Relaxed structures: In0.1875Al0.0625Ga0.75As/Al0.875Ga0.125As on GaAs(001)

Each layer is strained to the substrate's lattice, and an alloy is one quasirandom cell.

A superlattice of the two layers (Al22As48Ga21In5), relaxed in r2SCAN:
96
Lattice="7.9917 0 0 0 7.9917 0 0 0 34.4667" pbc="T T T"
In 0.027 0.017 0.735
Ga 3.972 0.02 0.741
Ga 0.028 3.975 0.725
Ga 3.981 3.979 0.692
As 5.981 3.91 2.077
As 5.901 0.099 2.199
As 2.028 3.993 2.173
As 2.092 7.99 2.296
Ga 5.951 2.042 3.64
In 5.964 5.963 3.647
Ga 2.036 2.032 3.655
Ga 2.048 5.956 3.659
As 7.985 2.097 5.009
As 3.997 2.017 5.135
As 0.1 5.897 5.1
As 3.916 5.991 5.219
In 0.01 0.024 6.571
Ga 3.979 0.023 6.598
Al 0.015 3.976 6.566
Ga 3.983 3.985 6.587
As 2.006 3.979 8.003
As 5.985 3.994 7.983
As 2.083 0.009 8.118
As 5.903 0 8.096
Ga 2.032 2.032 9.463
Ga 5.952 2.033 9.462
Ga 2.033 5.953 9.463
Ga 5.955 5.956 9.462
As 0.008 2.084 10.8
As -0.001 5.902 10.82
As 3.979 2.018 10.924
As 3.994 5.973 10.943
In 0.02 0.009 12.331
Ga 3.976 0.013 12.341
Ga 0.02 3.979 12.317
Ga 3.983 3.982 12.368
As 6.009 3.911 13.719
As 5.901 0.092 13.802
As 1.99 3.995 13.803
As 2.089 7.985 13.886
Ga 2.012 2.015 15.261
Ga 5.978 2.024 15.258
Ga 2.018 5.97 15.272
In 5.985 5.974 15.272
As -0.001 1.998 16.673
As 3.995 2.019 16.704
As 0.1 5.993 16.769
As 3.906 5.977 16.8
Al 0.02 0.021 18.13
Al 3.977 0.022 18.14
Al 0.019 3.974 18.13
Ga 3.977 3.975 18.173
As 5.996 0.004 19.532
As 6.006 3.992 19.548
As 1.996 0.026 19.574
As 1.984 3.973 19.59
Al 1.996 1.995 21.013
Al 5.996 1.995 20.966
Al 1.996 5.998 20.968
Al 5.995 5.997 20.957
As 4.009 1.997 22.401
As 7.979 1.997 22.405
As 3.998 5.995 22.381
As 7.988 5.995 22.384
Al 3.999 4.001 23.809
Al 7.988 4.002 23.81
Al 3.999 7.986 23.809
Al 7.988 7.986 23.81
As 5.994 0 25.226
As 1.997 3.996 25.224
As 5.994 3.995 25.228
As 1.997 7.991 25.222
Al 1.994 1.996 26.642
Al 5.997 1.997 26.646
Al 1.994 5.994 26.638
Ga 5.995 5.995 26.645
As 3.996 1.985 28.053
As 7.991 1.996 28.068
As 0.001 5.994 28.065
As 3.993 6.006 28.051
Ga 4 3.999 29.446
Al 7.986 3.998 29.481
Al 4.001 7.989 29.489
Al 7.987 7.988 29.487
As 2.016 4.007 30.869
As 5.973 3.998 30.888
As 1.998 7.979 30.9
As 5.995 7.988 30.919
Al 2.015 2.011 32.275
Al 5.974 2.011 32.318
Al 2.016 5.979 32.319
Al 5.975 5.979 32.328
As 3.971 1.987 33.735
As 0.021 2.09 33.655
As 0.004 5.9 33.696
As 3.992 6.006 33.776
